Relaxed surfaces of NiRh8 (I4/mmm)

Miller indices refer to the conventional cell with roughly a = 8.0 Å, c = 3.8 Å. A slab's termination, or an adsorbate's site, needn't be the most stable one. Unless it was free, the lattice is the bulk crystal's, which may come from another functional.

A (301) slab (8 Ni and 64 Rh atoms), relaxed in RPBE:
72
Lattice="8.1191 0 0 0 14.0649 0 0 0 20.9771" pbc="T T F"
Rh 1.364 0.778 7.203
Rh 6.755 0.778 7.203
Rh 0 3.129 7.204
Rh 2.73 3.126 7.24
Rh 5.389 3.126 7.24
Rh 1.349 5.48 7.219
Rh 4.06 5.452 7.22
Rh 6.77 5.48 7.219
Rh 2.696 7.81 7.203
Rh 5.424 7.81 7.203
Rh 1.329 10.158 7.24
Rh 4.06 10.161 7.204
Rh 6.79 10.158 7.24
Rh 0 12.485 7.22
Rh 2.71 12.512 7.219
Rh 5.409 12.512 7.219
Ni 4.06 0.783 7.287
Ni 0 7.815 7.287
Rh 0 1.555 9.393
Rh 2.716 1.568 9.401
Rh 5.404 1.568 9.401
Rh 1.363 3.906 9.398
Ni 4.06 3.908 9.426
Rh 6.756 3.906 9.398
Rh 0 6.26 9.406
Rh 2.722 6.251 9.399
Rh 5.397 6.251 9.399
Rh 1.344 8.601 9.401
Rh 4.06 8.587 9.393
Rh 6.775 8.601 9.401
Ni 0 10.941 9.426
Rh 2.696 10.938 9.398
Rh 5.423 10.938 9.398
Rh 1.337 13.283 9.399
Rh 4.06 13.292 9.406
Rh 6.782 13.283 9.399
Rh 2.696 0.001 11.579
Rh 5.423 0.001 11.579
Rh 1.344 2.338 11.577
Rh 6.775 2.338 11.577
Rh 4.06 2.352 11.585
Rh 0 4.679 11.571
Rh 2.722 4.688 11.578
Rh 5.397 4.688 11.578
Rh 1.363 7.033 11.579
Ni 4.06 7.031 11.551
Rh 6.756 7.033 11.579
Rh 0 9.384 11.585
Rh 2.716 9.371 11.577
Rh 5.404 9.371 11.577
Rh 1.337 11.721 11.578
Rh 4.06 11.711 11.571
Rh 6.782 11.721 11.578
Ni 0 14.063 11.551
Rh 1.329 0.78 13.737
Rh 6.79 0.78 13.737
Ni 0 3.124 13.69
Rh 2.73 7.813 13.737
Rh 5.389 7.813 13.737
Ni 4.06 10.156 13.69
Rh 4.06 0.777 13.773
Rh 2.696 3.129 13.774
Rh 5.424 3.129 13.774
Rh 1.349 5.459 13.758
Rh 4.06 5.487 13.757
Rh 6.77 5.459 13.758
Rh 0 7.81 13.773
Rh 1.364 10.161 13.774
Rh 6.755 10.161 13.774
Rh 0 12.519 13.757
Rh 2.71 12.492 13.758
Rh 5.409 12.492 13.758

A (301) slab with N added as an adsorbate (1 N, 8 Ni and 64 Rh atoms), relaxed in RPBE with the first 36 atoms held:
73
Lattice="8.1191 0 0 0 14.0649 0 0 0 20.9771" pbc="T T F"
Rh 1.364 0.778 5.953
Ni 4.06 0.783 6.037
Rh 6.755 0.778 5.953
Rh 0 3.129 5.954
Rh 2.73 3.126 5.99
Rh 5.389 3.126 5.99
Rh 1.349 5.48 5.969
Rh 4.06 5.452 5.97
Rh 6.77 5.48 5.969
Ni 0 7.815 6.037
Rh 2.696 7.81 5.953
Rh 5.424 7.81 5.953
Rh 1.329 10.158 5.99
Rh 4.06 10.161 5.954
Rh 6.79 10.158 5.99
Rh 0 12.485 5.97
Rh 2.71 12.512 5.969
Rh 5.409 12.512 5.969
Rh 0 1.555 8.143
Rh 1.363 3.906 8.148
Rh 6.756 3.906 8.148
Rh 2.722 6.251 8.149
Rh 5.397 6.251 8.149
Rh 4.06 8.587 8.143
Rh 2.696 10.938 8.148
Rh 5.423 10.938 8.148
Rh 1.337 13.283 8.149
Rh 6.782 13.283 8.149
Rh 2.716 1.568 8.151
Rh 5.404 1.568 8.151
Ni 4.06 3.908 8.176
Rh 0 6.26 8.156
Rh 1.344 8.601 8.151
Rh 6.775 8.601 8.151
Ni 0 10.941 8.176
Rh 4.06 13.292 8.156
Ni 0 0.002 10.285
Rh 1.337 2.333 10.332
Rh 4.06 2.347 10.334
Rh 6.782 2.333 10.332
Rh 0 4.682 10.315
Rh 2.722 4.687 10.327
Rh 5.397 4.687 10.327
Rh 1.366 7.035 10.328
Ni 4.06 7.03 10.294
Rh 6.753 7.035 10.328
Rh 0 9.389 10.331
Rh 2.714 9.37 10.325
Rh 5.405 9.37 10.325
Rh 1.334 11.731 10.334
Rh 4.06 11.709 10.305
Rh 6.785 11.731 10.334
Rh 2.688 14.06 10.341
Rh 5.431 14.06 10.341
Ni 0 3.187 12.426
Ni 4.06 10.139 12.438
Rh 4.06 0.782 12.539
Rh 2.705 3.144 12.529
Rh 5.414 3.144 12.529
Rh 1.351 5.464 12.503
Rh 4.06 5.493 12.498
Rh 6.768 5.464 12.503
Rh 0 7.804 12.52
Rh 2.733 7.811 12.483
Rh 5.386 7.811 12.483
Rh 1.362 10.144 12.53
Rh 6.757 10.144 12.53
Rh 2.759 12.442 12.499
Rh 5.36 12.442 12.499
Rh 1.384 0.82 12.585
Rh 6.735 0.82 12.585
Rh 0 12.449 12.6
N 0 0.002 13.591

A (301) slab with N added as an adsorbate (1 N, 8 Ni and 64 Rh atoms), relaxed in RPBE with the first 36 atoms held:
73
Lattice="8.1191 0 0 0 14.0649 0 0 0 20.9771" pbc="T T F"
Rh 1.364 0.778 5.953
Ni 4.06 0.783 6.037
Rh 6.755 0.778 5.953
Rh 0 3.129 5.954
Rh 2.73 3.126 5.99
Rh 5.389 3.126 5.99
Rh 1.349 5.48 5.969
Rh 4.06 5.452 5.97
Rh 6.77 5.48 5.969
Ni 0 7.815 6.037
Rh 2.696 7.81 5.953
Rh 5.424 7.81 5.953
Rh 1.329 10.158 5.99
Rh 4.06 10.161 5.954
Rh 6.79 10.158 5.99
Rh 0 12.485 5.97
Rh 2.71 12.512 5.969
Rh 5.409 12.512 5.969
Rh 0 1.555 8.143
Rh 1.363 3.906 8.148
Rh 6.756 3.906 8.148
Rh 2.722 6.251 8.149
Rh 5.397 6.251 8.149
Rh 4.06 8.587 8.143
Rh 2.696 10.938 8.148
Rh 5.423 10.938 8.148
Rh 1.337 13.283 8.149
Rh 6.782 13.283 8.149
Rh 2.716 1.568 8.151
Rh 5.404 1.568 8.151
Ni 4.06 3.908 8.176
Rh 0 6.26 8.156
Rh 1.344 8.601 8.151
Rh 6.775 8.601 8.151
Ni 0 10.941 8.176
Rh 4.06 13.292 8.156
Rh 1.342 2.334 10.326
Rh 6.775 2.339 10.314
Rh 4.058 2.351 10.334
Rh 0.002 4.681 10.317
Rh 2.723 4.689 10.32
Rh 5.393 4.691 10.325
Rh 1.362 7.031 10.329
Ni 4.065 7.029 10.3
Rh 6.757 7.036 10.326
Rh 2.715 9.368 10.314
Rh 5.407 9.382 10.332
Rh 8.116 9.395 10.35
Rh 1.329 11.715 10.339
Rh 4.073 11.71 10.335
Rh 6.784 11.721 10.285
Rh 2.697 14.061 10.336
Rh 5.431 14.058 10.346
Ni 8.118 14.054 10.315
Ni 0.002 3.137 12.436
Ni 4.022 10.114 12.426
Rh 1.328 0.793 12.502
Rh 4.058 0.793 12.528
Rh 6.805 0.865 12.481
Rh 2.698 3.136 12.519
Rh 5.423 3.132 12.521
Rh 1.349 5.448 12.504
Rh 4.054 5.473 12.506
Rh 6.768 5.454 12.503
Rh 0.001 7.79 12.528
Rh 2.737 7.799 12.479
Rh 5.388 7.784 12.493
Rh 1.427 10.118 12.519
Rh 2.701 12.491 12.524
Rh 6.745 10.086 12.611
Rh 0.028 12.542 12.586
Rh 5.358 12.52 12.6
N 6.764 11.712 13.592

A (301) slab with N added as an adsorbate (1 N, 8 Ni and 64 Rh atoms), relaxed in RPBE with the first 36 atoms held:
73
Lattice="8.1191 0 0 0 14.0649 0 0 0 20.9771" pbc="T T F"
Rh 1.364 0.778 5.953
Ni 4.06 0.783 6.037
Rh 6.755 0.778 5.953
Rh 0 3.129 5.954
Rh 2.73 3.126 5.99
Rh 5.389 3.126 5.99
Rh 1.349 5.48 5.969
Rh 4.06 5.452 5.97
Rh 6.77 5.48 5.969
Ni 0 7.815 6.037
Rh 2.696 7.81 5.953
Rh 5.424 7.81 5.953
Rh 1.329 10.158 5.99
Rh 4.06 10.161 5.954
Rh 6.79 10.158 5.99
Rh 0 12.485 5.97
Rh 2.71 12.512 5.969
Rh 5.409 12.512 5.969
Rh 0 1.555 8.143
Rh 1.363 3.906 8.148
Rh 6.756 3.906 8.148
Rh 2.722 6.251 8.149
Rh 5.397 6.251 8.149
Rh 4.06 8.587 8.143
Rh 2.696 10.938 8.148
Rh 5.423 10.938 8.148
Rh 1.337 13.283 8.149
Rh 6.782 13.283 8.149
Rh 2.716 1.568 8.151
Rh 5.404 1.568 8.151
Ni 4.06 3.908 8.176
Rh 0 6.26 8.156
Rh 1.344 8.601 8.151
Rh 6.775 8.601 8.151
Ni 0 10.941 8.176
Rh 4.06 13.292 8.156
Rh 1.347 2.338 10.319
Rh 6.772 2.338 10.319
Rh 0 4.682 10.317
Rh 2.726 4.687 10.323
Rh 5.393 4.687 10.323
Rh 1.361 7.032 10.327
Ni 4.06 7.029 10.298
Rh 6.758 7.032 10.327
Rh 0 9.387 10.33
Rh 2.713 9.372 10.323
Rh 5.406 9.372 10.323
Rh 1.344 11.725 10.34
Rh 4.06 11.714 10.317
Rh 6.775 11.725 10.34
Ni 0 14.062 10.296
Rh 2.697 14.064 10.33
Rh 5.422 14.064 10.33
Rh 4.06 2.336 10.353
Ni 0 3.142 12.437
Ni 4.06 10.082 12.435
Rh 1.285 0.824 12.475
Rh 6.834 0.824 12.475
Rh 2.693 3.128 12.522
Rh 5.426 3.128 12.522
Rh 1.35 5.455 12.503
Rh 4.06 5.488 12.5
Rh 6.769 5.455 12.503
Rh 0 7.8 12.523
Rh 2.727 7.801 12.483
Rh 5.392 7.801 12.483
Rh 1.363 10.138 12.522
Rh 6.757 10.138 12.522
Rh 0 12.532 12.497
Rh 2.664 12.438 12.633
Rh 5.455 12.438 12.633
Rh 4.06 0.833 12.66
N 4.06 13.27 13.624

A (301) slab with O added as an adsorbate (8 Ni, 1 O and 64 Rh atoms), relaxed in RPBE with the first 36 atoms held:
73
Lattice="8.1191 0 0 0 14.0649 0 0 0 20.9771" pbc="T T F"
Rh 1.364 0.778 5.953
Ni 4.06 0.783 6.037
Rh 6.755 0.778 5.953
Rh 0 3.129 5.954
Rh 2.73 3.126 5.99
Rh 5.389 3.126 5.99
Rh 1.349 5.48 5.969
Rh 4.06 5.452 5.97
Rh 6.77 5.48 5.969
Ni 0 7.815 6.037
Rh 2.696 7.81 5.953
Rh 5.424 7.81 5.953
Rh 1.329 10.158 5.99
Rh 4.06 10.161 5.954
Rh 6.79 10.158 5.99
Rh 0 12.485 5.97
Rh 2.71 12.512 5.969
Rh 5.409 12.512 5.969
Rh 0 1.555 8.143
Rh 1.363 3.906 8.148
Rh 6.756 3.906 8.148
Rh 2.722 6.251 8.149
Rh 5.397 6.251 8.149
Rh 4.06 8.587 8.143
Rh 2.696 10.938 8.148
Rh 5.423 10.938 8.148
Rh 1.337 13.283 8.149
Rh 6.782 13.283 8.149
Rh 2.716 1.568 8.151
Rh 5.404 1.568 8.151
Ni 4.06 3.908 8.176
Rh 0 6.26 8.156
Rh 1.344 8.601 8.151
Rh 6.775 8.601 8.151
Ni 0 10.941 8.176
Rh 4.06 13.292 8.156
Rh 2.698 0 10.329
Rh 5.421 0 10.329
Rh 1.345 2.339 10.325
Rh 6.774 2.339 10.325
Rh 4.06 2.359 10.332
Rh 0 4.681 10.313
Rh 2.712 4.696 10.346
Rh 5.407 4.696 10.346
Rh 1.362 7.032 10.323
Ni 4.06 7.033 10.296
Rh 6.757 7.032 10.323
Rh 2.714 9.37 10.322
Rh 5.405 9.37 10.322
Rh 1.334 11.718 10.325
Rh 4.06 11.714 10.318
Rh 6.785 11.718 10.325
Ni 0 14.062 10.3
Rh 0 9.366 10.354
Ni 0 3.064 12.43
Ni 4.06 10.171 12.436
Rh 1.333 0.77 12.484
Rh 4.06 0.778 12.523
Rh 6.786 0.77 12.484
Rh 2.692 3.12 12.52
Rh 5.428 3.12 12.52
Rh 4.06 5.494 12.496
Rh 2.77 7.845 12.478
Rh 5.349 7.845 12.478
Rh 1.36 10.149 12.52
Rh 6.759 10.149 12.52
Rh 0 12.517 12.503
Rh 2.708 12.487 12.505
Rh 5.411 12.487 12.505
Rh 1.366 5.436 12.588
Rh 6.753 5.436 12.588
Rh 0 7.825 12.61
O 0 6.232 13.832

A (301) slab with O added as an adsorbate (8 Ni, 1 O and 64 Rh atoms), relaxed in RPBE with the first 36 atoms held:
73
Lattice="8.1191 0 0 0 14.0649 0 0 0 20.9771" pbc="T T F"
Rh 1.364 0.778 5.953
Ni 4.06 0.783 6.037
Rh 6.755 0.778 5.953
Rh 0 3.129 5.954
Rh 2.73 3.126 5.99
Rh 5.389 3.126 5.99
Rh 1.349 5.48 5.969
Rh 4.06 5.452 5.97
Rh 6.77 5.48 5.969
Ni 0 7.815 6.037
Rh 2.696 7.81 5.953
Rh 5.424 7.81 5.953
Rh 1.329 10.158 5.99
Rh 4.06 10.161 5.954
Rh 6.79 10.158 5.99
Rh 0 12.485 5.97
Rh 2.71 12.512 5.969
Rh 5.409 12.512 5.969
Rh 0 1.555 8.143
Rh 1.363 3.906 8.148
Rh 6.756 3.906 8.148
Rh 2.722 6.251 8.149
Rh 5.397 6.251 8.149
Rh 4.06 8.587 8.143
Rh 2.696 10.938 8.148
Rh 5.423 10.938 8.148
Rh 1.337 13.283 8.149
Rh 6.782 13.283 8.149
Rh 2.716 1.568 8.151
Rh 5.404 1.568 8.151
Ni 4.06 3.908 8.176
Rh 0 6.26 8.156
Rh 1.344 8.601 8.151
Rh 6.775 8.601 8.151
Ni 0 10.941 8.176
Rh 4.06 13.292 8.156
Rh 2.695 0.001 10.324
Ni 8.115 0 10.298
Rh 1.342 2.339 10.324
Rh 6.772 2.333 10.326
Rh 4.059 2.351 10.332
Rh 2.72 4.688 10.326
Rh 5.393 4.683 10.326
Rh 8.118 4.676 10.319
Rh 1.363 7.038 10.328
Ni 4.054 7.032 10.3
Rh 6.753 7.03 10.325
Rh 5.407 9.37 10.322
Rh 1.334 11.718 10.328
Rh 4.065 11.715 10.315
Rh 6.775 11.719 10.321
Rh 2.725 9.38 10.366
Rh 8.106 9.388 10.352
Rh 5.42 14.052 10.352
Ni 8.117 3.121 12.438
Rh 1.316 0.8 12.486
Rh 4.057 0.773 12.517
Rh 6.774 0.773 12.493
Rh 2.69 3.121 12.521
Rh 5.416 3.125 12.522
Rh 6.771 5.442 12.505
Rh 1.34 5.454 12.507
Rh 4.043 5.468 12.51
Rh 5.382 7.738 12.477
Rh 2.725 7.799 12.493
Rh 8.101 7.807 12.521
Ni 4.037 10.144 12.533
Rh 1.333 10.158 12.531
Rh 0.033 12.548 12.492
Rh 2.651 12.523 12.503
Rh 6.772 10.127 12.623
Rh 5.387 12.534 12.608
O 5.277 10.874 13.713

A (301) slab with O added as an adsorbate (8 Ni, 1 O and 64 Rh atoms), relaxed in RPBE with the first 36 atoms held:
73
Lattice="8.1191 0 0 0 14.0649 0 0 0 20.9771" pbc="T T F"
Rh 1.364 0.778 5.953
Ni 4.06 0.783 6.037
Rh 6.755 0.778 5.953
Rh 0 3.129 5.954
Rh 2.73 3.126 5.99
Rh 5.389 3.126 5.99
Rh 1.349 5.48 5.969
Rh 4.06 5.452 5.97
Rh 6.77 5.48 5.969
Ni 0 7.815 6.037
Rh 2.696 7.81 5.953
Rh 5.424 7.81 5.953
Rh 1.329 10.158 5.99
Rh 4.06 10.161 5.954
Rh 6.79 10.158 5.99
Rh 0 12.485 5.97
Rh 2.71 12.512 5.969
Rh 5.409 12.512 5.969
Rh 0 1.555 8.143
Rh 1.363 3.906 8.148
Rh 6.756 3.906 8.148
Rh 2.722 6.251 8.149
Rh 5.397 6.251 8.149
Rh 4.06 8.587 8.143
Rh 2.696 10.938 8.148
Rh 5.423 10.938 8.148
Rh 1.337 13.283 8.149
Rh 6.782 13.283 8.149
Rh 2.716 1.568 8.151
Rh 5.404 1.568 8.151
Ni 4.06 3.908 8.176
Rh 0 6.26 8.156
Rh 1.344 8.601 8.151
Rh 6.775 8.601 8.151
Ni 0 10.941 8.176
Rh 4.06 13.292 8.156
Ni 0 0.001 10.289
Rh 2.689 0 10.342
Rh 5.43 0 10.342
Rh 1.339 2.329 10.334
Rh 4.06 2.349 10.327
Rh 6.78 2.329 10.334
Rh 0 4.678 10.315
Rh 2.722 4.685 10.329
Rh 5.397 4.685 10.329
Rh 1.366 7.034 10.329
Ni 4.06 7.028 10.299
Rh 6.753 7.034 10.329
Rh 0 9.387 10.329
Rh 2.714 9.371 10.328
Rh 5.405 9.371 10.328
Rh 1.334 11.73 10.337
Rh 4.06 11.712 10.304
Rh 6.785 11.73 10.337
Ni 0 3.175 12.425
Ni 4.06 10.146 12.436
Rh 4.06 0.785 12.525
Rh 2.698 3.129 12.522
Rh 5.421 3.129 12.522
Rh 1.354 5.462 12.505
Rh 4.06 5.48 12.5
Rh 6.765 5.462 12.505
Rh 0 7.802 12.519
Rh 2.732 7.813 12.485
Rh 5.387 7.813 12.485
Rh 1.355 10.153 12.527
Rh 6.764 10.153 12.527
Rh 2.749 12.458 12.498
Rh 5.37 12.458 12.498
Rh 1.374 0.81 12.581
Rh 6.745 0.81 12.581
Rh 0 12.465 12.598
O 0 0.003 13.774
